Relaxed structures: Pm-3n Mo3Ga(100) on Cmc21 Rb2S3(010)

5 cells of Mo3Ga(100) on 2 of Rb2S3(010), with [02-1] along [10-1]; the film is strained by −2.1% and −4.4% in the plane and +1.8% along its normal. The learned potential PET-MAD placed the film on the substrate, for up to three pairs of terminations. DFT then relaxed up to 6 Å on each side of the interface, with the rest of the substrate held and the rest of the film rigid, and the same atoms of each slab alone.

The interface (25 Ga, 75 Mo, 32 Rb and 48 S atoms), relaxed in r2SCAN+rVV10:
180
Lattice="7.4633 7.6384 0 -7.4633 7.6384 0 0 0 46.08" pbc="T T F"
S 0.025 2.204 6.852
S 0.026 9.842 6.852
S -5.749 8.766 7.413
S -1.701 8.818 7.388
S 1.715 8.766 7.413
S 5.762 8.818 7.388
Rb -0.013 5.984 7.695
Rb -0.013 13.622 7.695
Rb -3.751 11.184 8.339
Rb 3.713 11.184 8.339
Rb -3.722 7.635 9.8
Rb 3.741 7.635 9.8
Rb 0.004 2.088 10.057
Rb 0.004 9.726 10.057
S -1.687 5.039 10.531
S 1.682 5.052 10.532
S -1.687 12.677 10.531
S 1.682 12.69 10.532
S -0.008 6.196 10.987
S -0.008 13.835 10.987
S -3.732 10.056 12.003
S 3.732 10.056 12.003
S -5.401 8.891 12.457
S -2.062 8.891 12.457
S 2.062 8.891 12.457
S 5.401 8.891 12.457
Rb -3.732 5.951 13.053
Rb 3.732 5.951 13.053
Rb 0 3.839 13.396
Rb 0 11.478 13.396
Rb 0 0.02 14.879
Rb 0 7.658 14.879
Rb -3.732 9.77 15.222
Rb 3.732 9.77 15.222
S -2.062 5.072 15.818
S 2.062 5.072 15.818
S -2.062 12.71 15.818
S 2.062 12.71 15.818
S -3.732 6.236 16.271
S 3.732 6.236 16.271
S 0 2.417 17.188
S 0 10.056 17.188
S -5.793 8.891 17.641
S -1.67 8.891 17.641
S 1.67 8.891 17.641
S 5.793 8.891 17.641
Rb 0 5.951 18.237
Rb 0 13.589 18.237
Rb -3.732 3.839 18.58
Rb 3.732 3.839 18.58
Rb -3.732 7.658 20.063
Rb 3.732 7.658 20.063
Rb 0 2.132 20.406
Rb 0 9.77 20.406
S -1.67 5.072 21.002
S 1.67 5.072 21.002
S -1.67 12.71 21.002
S 1.67 12.71 21.002
S 0 13.883 21.409
S 0.004 6.247 21.451
S 3.66 10.162 22.232
S -3.666 9.99 22.395
S -5.373 8.821 22.704
S 5.329 9.002 22.7
S -2.03 8.757 22.819
S 2.043 9.016 22.855
Rb -3.732 6.044 23.477
Rb -0.04 3.744 23.594
Rb 3.84 6.08 23.581
Rb -0.231 11.277 23.985
Rb -0.149 15.007 24.547
Rb 0.3 7.338 25.151
Rb 4.003 10.667 25.384
S 2.087 4.567 25.583
Rb -3.946 9.423 25.629
S -2.217 12.195 26.501
S -1.033 5.048 26.841
S -5.245 6.57 26.834
S 5.272 8.147 26.932
S 0.949 9.828 26.895
Mo 1.49 4.409 27.776
Mo -3.031 5.935 27.908
Mo -1.287 10.53 27.89
Mo 3.058 8.918 27.968
Mo 0.05 15.054 27.955
Mo 4.175 4.685 28.82
Ga 0.795 2.126 28.91
Ga -2.183 8.247 28.895
Mo -0.35 6.271 29.039
Ga 2.29 6.605 28.961
Ga 3.78 11.255 29.03
Mo -1.073 4.018 29.107
Mo 4.915 7.054 29.146
Mo -4.82 7.847 29.052
Mo 0.456 8.556 29.087
Mo 5.632 9.323 29.124
Mo 1.174 10.859 29.135
Ga -0.67 12.794 29.098
Mo 1.923 13.192 29.132
Mo -4.067 10.137 29.216
Mo 1.532 4.375 30.332
Mo -2.943 5.939 30.328
Mo 3.034 8.94 30.347
Mo -1.438 10.496 30.329
Mo 0.061 15.108 30.348
Mo -0.31 2.465 31.582
Mo -2.565 3.238 31.589
Ga -0.701 5.148 31.591
Mo 3.396 6.28 31.558
Ga -5.169 6.687 31.595
Mo 1.173 7.046 31.57
Mo -1.078 7.82 31.562
Ga 5.275 8.199 31.617
Mo -3.291 8.584 31.576
Mo -5.552 9.357 31.581
Ga 0.794 9.725 31.599
Ga -3.675 11.279 31.596
Mo 2.673 11.632 31.609
Mo 0.424 12.411 31.614
Mo -1.815 13.162 31.589
Mo 1.54 4.379 32.837
Mo -2.935 5.908 32.864
Mo 3.032 8.96 32.873
Mo -1.445 10.49 32.857
Mo 0.051 15.069 32.875
Ga 0.795 2.086 34.111
Mo -1.065 3.999 34.112
Mo 4.149 4.756 34.111
Mo -0.329 6.283 34.111
Ga 2.288 6.669 34.111
Mo 4.906 7.055 34.112
Mo -4.807 7.811 34.111
Ga -2.19 8.197 34.111
Mo 0.428 8.582 34.112
Mo 5.642 9.339 34.111
Mo -4.05 10.11 34.112
Mo 1.164 10.867 34.111
Ga 3.781 11.252 34.111
Ga -0.697 12.78 34.111
Mo 1.92 13.166 34.112
Mo 1.541 4.378 35.361
Mo -2.937 5.906 35.361
Mo 3.034 8.961 35.361
Mo -1.444 10.489 35.361
Mo 0.049 15.072 35.361
Ga -0.696 5.144 36.536
Ga -5.174 6.672 36.536
Ga 5.275 8.199 36.536
Ga 0.797 9.727 36.536
Ga -3.681 11.255 36.536
Mo -0.308 2.465 36.607
Mo -2.576 3.237 36.606
Mo 3.394 6.293 36.606
Mo 1.185 7.048 36.607
Mo -1.084 7.82 36.606
Mo -3.293 8.575 36.607
Mo -5.562 9.348 36.606
Mo 2.677 11.631 36.607
Mo 0.409 12.403 36.606
Mo -1.801 13.158 36.607
Mo 1.542 4.377 37.965
Mo -2.936 5.905 37.965
Mo 3.035 8.96 37.965
Mo -1.443 10.488 37.965
Mo 0.05 15.071 37.965
Mo -1.051 4.015 38.895
Mo 4.14 4.736 38.901
Mo -0.338 6.264 38.901
Mo 4.92 7.07 38.895
Mo -4.816 7.792 38.901
Mo 0.442 8.598 38.895
Mo 5.633 9.319 38.901
Mo -4.036 10.126 38.895
Mo 1.155 10.847 38.901
Mo 1.934 13.181 38.895
Ga 0.797 2.083 39.248
Ga 2.289 6.666 39.248
Ga -2.188 8.194 39.248
Ga 3.782 11.249 39.248
Ga -0.696 12.777 39.248

The strained slab of Pm-3n Mo3Ga(100) alone (25 Ga and 75 Mo atoms), relaxed in r2SCAN+rVV10:
100
Lattice="7.4633 7.6384 0 -7.4633 7.6384 0 0 0 25.6" pbc="T T F"
Mo -2.925 5.911 7.15
Mo 3.049 8.966 7.15
Mo -1.433 10.497 7.15
Mo 1.554 4.379 7.151
Mo 0.064 15.082 7.151
Ga 0.807 2.092 8.116
Ga 2.3 6.675 8.109
Ga -2.179 8.204 8.108
Ga 3.794 11.258 8.107
Ga -0.684 12.788 8.108
Mo -1.044 4.01 8.307
Mo 4.155 4.757 8.307
Mo -0.324 6.285 8.307
Mo 4.924 7.066 8.308
Mo -4.804 7.813 8.307
Mo 0.447 8.593 8.307
Mo 5.647 9.339 8.306
Mo -4.032 10.122 8.307
Mo 1.168 10.868 8.307
Mo 1.941 13.176 8.308
Mo 1.554 4.385 9.508
Mo -2.924 5.911 9.507
Mo 3.047 8.967 9.507
Mo -1.431 10.495 9.507
Mo 0.061 15.077 9.508
Mo -2.561 3.242 10.75
Mo -0.301 2.471 10.756
Ga -0.685 5.148 10.787
Mo 3.409 6.297 10.753
Ga -5.162 6.675 10.787
Mo 1.192 7.054 10.752
Mo -1.069 7.825 10.752
Ga 5.286 8.203 10.788
Mo -3.286 8.581 10.751
Mo -5.546 9.352 10.755
Ga 0.808 9.731 10.787
Ga -3.67 11.258 10.787
Mo 2.684 11.636 10.751
Mo 0.424 12.408 10.752
Mo -1.794 13.164 10.751
Mo 1.554 4.384 12.049
Mo -2.924 5.912 12.049
Mo 3.047 8.967 12.049
Mo -1.431 10.494 12.049
Mo 0.062 15.078 12.049
Ga 0.807 2.092 13.29
Mo -1.053 4.005 13.291
Mo 4.161 4.762 13.29
Mo -0.317 6.29 13.29
Ga 2.3 6.675 13.29
Mo 4.918 7.061 13.291
Mo -4.795 7.817 13.29
Ga -2.178 8.203 13.29
Mo 0.44 8.588 13.291
Mo 5.654 9.345 13.29
Mo -4.038 10.116 13.291
Mo 1.176 10.873 13.29
Ga 3.793 11.258 13.29
Ga -0.685 12.786 13.29
Mo 1.932 13.172 13.291
Mo 1.553 4.384 14.54
Mo -2.925 5.912 14.54
Mo 3.046 8.967 14.54
Mo -1.432 10.495 14.54
Mo 0.061 15.078 14.54
Ga -0.684 5.15 15.715
Ga -5.162 6.678 15.715
Ga 5.287 8.205 15.715
Ga 0.809 9.733 15.715
Ga -3.669 11.261 15.715
Mo -0.296 2.471 15.786
Mo -2.564 3.243 15.785
Mo 3.406 6.299 15.785
Mo 1.197 7.054 15.786
Mo -1.072 7.826 15.785
Mo -3.281 8.581 15.786
Mo -5.55 9.354 15.785
Mo 2.689 11.637 15.786
Mo 0.421 12.409 15.785
Mo -1.788 13.164 15.786
Mo 1.554 4.383 17.144
Mo -2.924 5.911 17.144
Mo 3.047 8.966 17.144
Mo -1.431 10.494 17.144
Mo 0.062 15.077 17.144
Mo -1.039 4.021 18.073
Mo 4.152 4.742 18.08
Mo -0.326 6.27 18.08
Mo 4.932 7.077 18.073
Mo -4.804 7.798 18.08
Mo 0.454 8.604 18.073
Mo 5.645 9.325 18.08
Mo -4.024 10.132 18.073
Mo 1.167 10.853 18.08
Mo 1.946 13.187 18.073
Ga 0.809 2.09 18.427
Ga 2.301 6.673 18.427
Ga -2.176 8.2 18.427
Ga 3.794 11.255 18.427
Ga -0.684 12.783 18.427

The interface (25 Ga, 75 Mo, 32 Rb and 48 S atoms), relaxed in r2SCAN+rVV10:
180
Lattice="7.4633 7.6384 0 -7.4633 7.6384 0 0 0 46.08" pbc="T T F"
S 0.025 2.204 6.732
S 0.026 9.842 6.732
S -5.749 8.766 7.294
S -1.701 8.818 7.269
S 1.715 8.766 7.294
S 5.762 8.818 7.269
Rb -0.013 5.984 7.576
Rb -0.013 13.622 7.576
Rb -3.751 11.184 8.22
Rb 3.713 11.184 8.22
Rb -3.722 7.635 9.68
Rb 3.741 7.635 9.68
Rb 0.004 2.088 9.938
Rb 0.004 9.726 9.938
S -1.687 5.039 10.412
S 1.682 5.052 10.412
S -1.687 12.677 10.412
S 1.682 12.69 10.412
S -0.008 6.196 10.867
S -0.008 13.835 10.867
S -3.732 10.056 11.884
S 3.732 10.056 11.884
S -5.401 8.891 12.337
S -2.062 8.891 12.337
S 2.062 8.891 12.337
S 5.401 8.891 12.337
Rb -3.732 5.951 12.933
Rb 3.732 5.951 12.933
Rb 0 3.839 13.277
Rb 0 11.478 13.277
Rb 0 0.02 14.759
Rb 0 7.658 14.759
Rb -3.732 9.77 15.102
Rb 3.732 9.77 15.102
S -2.062 5.072 15.699
S 2.062 5.072 15.699
S -2.062 12.71 15.699
S 2.062 12.71 15.699
S -3.732 6.236 16.152
S 3.732 6.236 16.152
S 0 2.417 17.068
S 0 10.056 17.068
S -5.793 8.891 17.521
S -1.67 8.891 17.521
S 1.67 8.891 17.521
S 5.793 8.891 17.521
Rb 0 5.951 18.117
Rb 0 13.589 18.117
Rb -3.732 3.839 18.461
Rb 3.732 3.839 18.461
Rb -3.732 7.658 19.943
Rb 3.732 7.658 19.943
Rb 0 2.132 20.287
Rb 0 9.77 20.287
S -1.67 5.072 20.883
S 1.67 5.072 20.883
S -1.67 12.71 20.883
S 1.67 12.71 20.883
S 0 6.247 21.331
S 0.001 13.886 21.313
S 3.719 10.072 22.116
S -3.798 10.045 22.233
S -5.45 8.815 22.6
S 2.109 8.848 22.609
S 5.405 8.938 22.598
S -2.119 8.891 22.703
Rb 3.74 5.945 23.516
Rb -3.642 6.003 23.456
Rb 0.008 11.355 23.481
Rb 0.13 3.822 23.588
Rb -0.32 14.895 24.691
Rb 0.071 7.707 25.048
Rb 4.115 10.269 25.25
Rb -4.107 9.683 25.435
S 1.95 5.128 26.164
S -1.407 5.155 26.152
S -5.2 6.763 26.237
S 1.127 10.345 26.228
S -1.716 11.835 26.274
S 4.71 7.405 26.906
Mo 0.298 5.159 28.116
Mo -0.384 10.602 28.125
Ga 0.724 2.509 28.234
Ga -0.73 13.226 28.204
Mo -1.955 5.997 28.302
Mo -4.114 6.738 28.343
Ga 2.126 7.136 28.281
Mo -6.393 7.518 28.31
Ga -2.257 8.66 28.257
Ga -3.768 4.07 28.359
Mo 2.617 4.471 28.357
Mo 6.381 8.244 28.399
Mo 1.906 9.79 28.384
Mo -2.702 11.338 28.394
Mo 4.031 9.066 28.489
Mo 4.426 6.335 29.32
Mo -1.498 3.312 29.41
Mo -0.054 7.891 29.385
Mo -4.481 9.45 29.392
Mo 1.44 12.467 29.452
Mo 1.08 3.703 30.746
Ga -0.78 5.611 30.725
Ga 0.711 10.177 30.748
Mo -1.148 12.112 30.74
Mo 0.368 1.428 30.794
Ga 3.698 4.088 30.838
Mo -3.386 5.233 30.816
Mo 1.834 5.995 30.768
Ga -5.255 7.139 30.773
Mo -2.635 7.55 30.799
Mo 2.597 8.265 30.82
Ga 5.206 8.671 30.821
Mo -1.891 9.815 30.756
Mo 3.325 10.598 30.849
Mo -0.42 14.402 30.77
Mo -1.508 3.331 31.981
Mo 4.45 6.391 31.99
Mo -0.025 7.896 31.971
Mo -4.507 9.417 31.988
Mo 1.458 12.482 31.986
Ga 0.721 2.558 33.285
Ga -3.757 4.086 33.285
Mo 2.59 4.469 33.283
Mo 0.345 5.23 33.284
Mo -1.888 5.997 33.283
Mo -4.133 6.758 33.284
Ga 2.213 7.141 33.285
Mo -6.366 7.524 33.283
Mo 6.315 8.286 33.284
Ga -2.265 8.669 33.285
Mo 4.083 9.052 33.283
Mo 1.837 9.813 33.284
Mo -0.395 10.58 33.283
Mo -2.641 11.341 33.284
Ga -0.772 13.252 33.285
Mo -1.518 3.322 34.52
Mo 4.452 6.377 34.52
Mo -0.025 7.905 34.52
Mo -4.503 9.433 34.52
Mo 1.467 12.488 34.52
Mo 0.353 1.42 35.794
Mo 1.089 3.695 35.791
Ga 3.707 4.086 35.757
Mo -3.389 5.223 35.791
Ga -0.771 5.614 35.757
Mo 1.846 6.003 35.794
Ga -5.249 7.142 35.757
Mo -2.632 7.531 35.794
Mo 2.581 8.278 35.791
Ga 5.2 8.669 35.757
Mo -1.897 9.806 35.791
Ga 0.722 10.197 35.757
Mo 3.338 10.586 35.794
Mo -1.14 12.114 35.794
Mo -0.404 14.389 35.791
Mo -1.517 3.322 37.058
Mo 4.454 6.378 37.058
Mo -0.024 7.905 37.058
Mo -4.502 9.433 37.058
Mo 1.469 12.488 37.058
Mo 2.601 4.473 38.222
Mo 0.338 5.232 38.224
Mo -1.877 6.001 38.222
Mo -4.14 6.76 38.224
Mo -6.354 7.529 38.222
Mo 6.308 8.287 38.224
Mo 4.094 9.056 38.222
Mo 1.83 9.815 38.224
Mo -0.384 10.584 38.222
Mo -2.648 11.343 38.224
Ga 0.722 2.561 38.379
Ga -3.756 4.089 38.379
Ga 2.214 7.144 38.379
Ga -2.263 8.672 38.379
Ga -0.771 13.255 38.379
Mo -1.521 3.307 39.4
Mo 4.449 6.362 39.4
Mo -0.028 7.89 39.4
Mo -4.506 9.418 39.4
Mo 1.464 12.473 39.4

The strained slab of Pm-3n Mo3Ga(100) alone (25 Ga and 75 Mo atoms), relaxed in r2SCAN+rVV10:
100
Lattice="7.4633 7.6384 0 -7.4633 7.6384 0 0 0 25.6" pbc="T T F"
Ga 0.733 2.564 7.14
Ga -3.744 4.091 7.14
Ga 2.226 7.147 7.14
Ga -2.252 8.674 7.14
Ga -0.759 13.257 7.14
Mo 2.59 4.46 7.471
Mo 0.371 5.25 7.472
Mo -1.888 5.988 7.471
Mo -4.107 6.777 7.472
Mo -6.366 7.516 7.471
Mo 6.341 8.305 7.472
Mo 4.083 9.043 7.471
Mo 1.863 9.833 7.472
Mo -0.395 10.571 7.471
Mo -2.615 11.36 7.472
Mo -1.505 3.328 8.407
Mo 4.465 6.383 8.407
Mo -0.013 7.911 8.407
Mo -4.491 9.438 8.407
Mo 1.48 12.494 8.407
Mo 0.367 1.435 9.799
Mo 1.1 3.692 9.799
Mo -3.378 5.22 9.799
Mo 1.86 6.018 9.799
Mo -2.618 7.546 9.799
Mo 2.593 8.275 9.799
Mo -1.885 9.803 9.799
Mo 3.352 10.601 9.799
Mo -1.126 12.129 9.799
Mo -0.392 14.386 9.799
Ga 3.719 4.091 9.854
Ga -0.759 5.619 9.854
Ga -5.237 7.147 9.854
Ga 5.212 8.674 9.854
Ga 0.734 10.202 9.854
Mo -1.505 3.328 11.029
Mo 4.465 6.383 11.029
Mo -0.013 7.911 11.029
Mo -4.49 9.438 11.029
Mo 1.48 12.494 11.029
Ga 0.733 2.564 12.319
Ga -3.744 4.091 12.319
Mo 2.603 4.475 12.318
Mo 0.357 5.236 12.319
Mo -1.875 6.002 12.318
Mo -4.12 6.764 12.319
Ga 2.226 7.147 12.319
Mo -6.353 7.53 12.318
Mo 6.328 8.291 12.319
Ga -2.252 8.674 12.319
Mo 4.096 9.058 12.318
Mo 1.85 9.819 12.319
Mo -0.382 10.585 12.318
Mo -2.628 11.347 12.319
Ga -0.759 13.257 12.319
Mo -1.505 3.328 13.555
Mo 4.465 6.383 13.555
Mo -0.013 7.911 13.555
Mo -4.491 9.438 13.555
Mo 1.48 12.494 13.555
Mo 0.366 1.426 14.828
Mo 1.101 3.701 14.826
Ga 3.72 4.092 14.791
Mo -3.377 5.229 14.826
Ga -0.758 5.62 14.791
Mo 1.859 6.009 14.828
Ga -5.236 7.147 14.791
Mo -2.619 7.537 14.828
Mo 2.594 8.284 14.826
Ga 5.213 8.675 14.791
Mo -1.884 9.812 14.826
Ga 0.735 10.203 14.791
Mo 3.351 10.592 14.828
Mo -1.127 12.12 14.828
Mo -0.391 14.395 14.826
Mo -1.504 3.328 16.092
Mo 4.467 6.383 16.092
Mo -0.011 7.911 16.092
Mo -4.489 9.439 16.092
Mo 1.481 12.494 16.092
Mo 2.614 4.479 17.256
Mo 0.35 5.238 17.259
Mo -1.864 6.007 17.256
Mo -4.127 6.765 17.259
Mo -6.342 7.535 17.256
Mo 6.321 8.293 17.259
Mo 4.107 9.062 17.256
Mo 1.843 9.821 17.259
Mo -0.371 10.59 17.256
Mo -2.635 11.348 17.259
Ga 0.735 2.567 17.413
Ga -3.743 4.095 17.413
Ga 2.227 7.15 17.413
Ga -2.251 8.678 17.413
Ga -0.758 13.261 17.413
Mo -1.508 3.313 18.435
Mo 4.462 6.368 18.435
Mo -0.016 7.896 18.435
Mo -4.494 9.424 18.435
Mo 1.477 12.479 18.435

The interface (25 Ga, 75 Mo, 32 Rb and 48 S atoms), relaxed in r2SCAN+rVV10:
180
Lattice="7.4633 7.6384 0 -7.4633 7.6384 0 0 0 46.08" pbc="T T F"
Rb -0.008 7.507 6.866
Rb -0.008 15.145 6.866
Rb -3.736 9.939 7.048
Rb 3.727 9.939 7.048
S -2.056 5.086 7.595
S 2.06 5.098 7.587
S -2.056 12.724 7.595
S 2.06 12.736 7.587
S -3.727 6.262 8.02
S 3.736 6.262 8.02
S -0.003 2.425 8.969
S -0.003 10.064 8.969
S -5.78 8.902 9.416
S -1.691 8.905 9.414
S 1.684 8.902 9.416
S 5.772 8.905 9.414
Rb 0.003 5.9 10.074
Rb 0.003 13.539 10.074
Rb -3.735 3.905 10.383
Rb 3.728 3.905 10.383
Rb -3.732 7.658 11.876
Rb 3.732 7.658 11.876
Rb 0 2.132 12.219
Rb 0 9.77 12.219
S -1.67 5.072 12.816
S 1.67 5.072 12.816
S -1.67 12.71 12.816
S 1.67 12.71 12.816
S 0 6.236 13.269
S 0 13.875 13.269
S -3.732 10.056 14.185
S 3.732 10.056 14.185
S -5.401 8.891 14.638
S -2.062 8.891 14.638
S 2.062 8.891 14.638
S 5.401 8.891 14.638
Rb -3.732 5.951 15.234
Rb 3.732 5.951 15.234
Rb 0 3.839 15.578
Rb 0 11.478 15.578
Rb 0 0.02 17.06
Rb 0 7.658 17.06
Rb -3.732 9.77 17.404
Rb 3.732 9.77 17.404
S -2.062 5.072 18
S 2.062 5.072 18
S -2.062 12.71 18
S 2.062 12.71 18
S -3.732 6.236 18.453
S 3.732 6.236 18.453
S 0 2.417 19.369
S 0 10.056 19.369
S -5.793 8.891 19.822
S -1.67 8.891 19.822
S 1.67 8.891 19.822
S 5.793 8.891 19.822
Rb 0 5.951 20.418
Rb 0 13.589 20.418
Rb -3.732 3.839 20.762
Rb 3.732 3.839 20.762
Rb 3.885 7.401 21.719
Rb -3.777 7.601 22.319
Rb 0.412 9.76 22.71
Rb -0.197 1.904 22.799
S 1.786 5.323 23.021
S 1.56 12.786 22.99
S -1.57 5.14 23.217
S -1.813 12.538 23.173
S 0.068 6.356 23.621
S -0.162 13.716 23.701
S 3.653 9.777 23.9
S -4.88 8.748 25.186
Rb 3.553 6.884 25.376
S 5.122 9.629 25.421
Rb -3.999 4.888 25.52
Rb 0.652 3.841 25.595
Rb -1.963 10.123 25.575
S 1.23 8.556 27.034
S 0.142 1.135 27.114
S -2.718 7.362 27.076
Mo -5.014 8.166 27.531
Mo 5.367 9.643 27.811
Mo -0.447 6.671 27.956
Mo 0.875 11.021 28.025
Mo 3.974 4.982 28.08
Ga 1.627 13.467 28.743
Ga -1.367 4.3 28.851
Ga -4.397 10.336 28.921
Ga 4.608 7.377 28.954
Mo 0.49 2.422 29.141
Mo -3.239 6.154 29.125
Mo 1.979 6.955 29.09
Mo 2.735 9.285 29.084
Mo 1.253 4.693 29.184
Mo 7.221 7.662 29.174
Mo -2.502 8.547 29.186
Ga 0.054 8.89 29.25
Mo -1.766 10.8 29.233
Mo 3.476 11.544 29.196
Mo -0.995 13.05 29.173
Mo -5.121 8.079 30.279
Mo 5.351 9.637 30.329
Mo 3.839 5.061 30.393
Mo -0.644 6.563 30.352
Mo 0.886 11.179 30.384
Ga 0.125 1.227 31.611
Mo 1.984 3.137 31.61
Mo -0.279 3.91 31.601
Mo -2.49 4.666 31.595
Mo -4.749 5.439 31.597
Ga 1.592 5.825 31.637
Mo 5.706 6.965 31.612
Ga -2.886 7.347 31.613
Mo 3.485 7.722 31.594
Mo 1.243 8.495 31.636
Mo -3.267 10.032 31.634
Ga 3.113 10.39 31.635
Mo 0.509 13.82 31.599
Mo -1.009 9.252 31.68
Ga -1.374 11.934 31.662
Mo -5.112 8.105 32.842
Mo 3.836 5.059 32.911
Mo -0.643 6.582 32.893
Mo 5.345 9.633 32.864
Mo 0.867 11.159 32.905
Mo 0.48 2.376 34.141
Ga -1.381 4.29 34.142
Mo 1.236 4.675 34.142
Mo -3.241 6.203 34.142
Mo 1.973 6.96 34.141
Ga 4.589 7.345 34.142
Mo 7.207 7.731 34.142
Mo -2.505 8.487 34.141
Ga 0.112 8.873 34.142
Mo 2.729 9.258 34.142
Ga -4.366 10.401 34.142
Mo -1.749 10.786 34.142
Mo 3.465 11.543 34.141
Mo -1.013 13.07 34.141
Ga 1.604 13.456 34.142
Mo 3.843 5.054 35.391
Mo -0.635 6.582 35.391
Mo -5.113 8.109 35.391
Mo 5.335 9.637 35.391
Mo 0.858 11.165 35.391
Ga 0.113 1.237 36.566
Mo 1.994 3.141 36.637
Mo -0.275 3.913 36.636
Mo -2.484 4.668 36.637
Mo -4.753 5.441 36.636
Ga 1.605 5.82 36.566
Mo 5.696 6.969 36.636
Ga -2.872 7.348 36.566
Mo 3.486 7.724 36.637
Mo 1.218 8.496 36.636
Mo -0.992 9.251 36.637
Mo -3.26 10.024 36.636
Ga 3.098 10.403 36.566
Ga -1.38 11.931 36.566
Mo 0.501 13.834 36.637
Mo 3.844 5.053 37.995
Mo -0.634 6.581 37.995
Mo -5.112 8.108 37.995
Mo 5.336 9.636 37.995
Mo 0.859 11.164 37.995
Mo 0.471 2.357 38.931
Mo 1.25 4.691 38.925
Mo -3.227 6.219 38.925
Mo 1.964 6.94 38.931
Mo 7.221 7.746 38.925
Mo -2.514 8.468 38.931
Mo 2.743 9.274 38.925
Mo -1.735 10.802 38.925
Mo 3.456 11.523 38.931
Mo -1.022 13.051 38.931
Ga -1.38 4.287 39.278
Ga 4.591 7.342 39.278
Ga 0.113 8.87 39.278
Ga -4.365 10.398 39.278
Ga 1.605 13.453 39.278
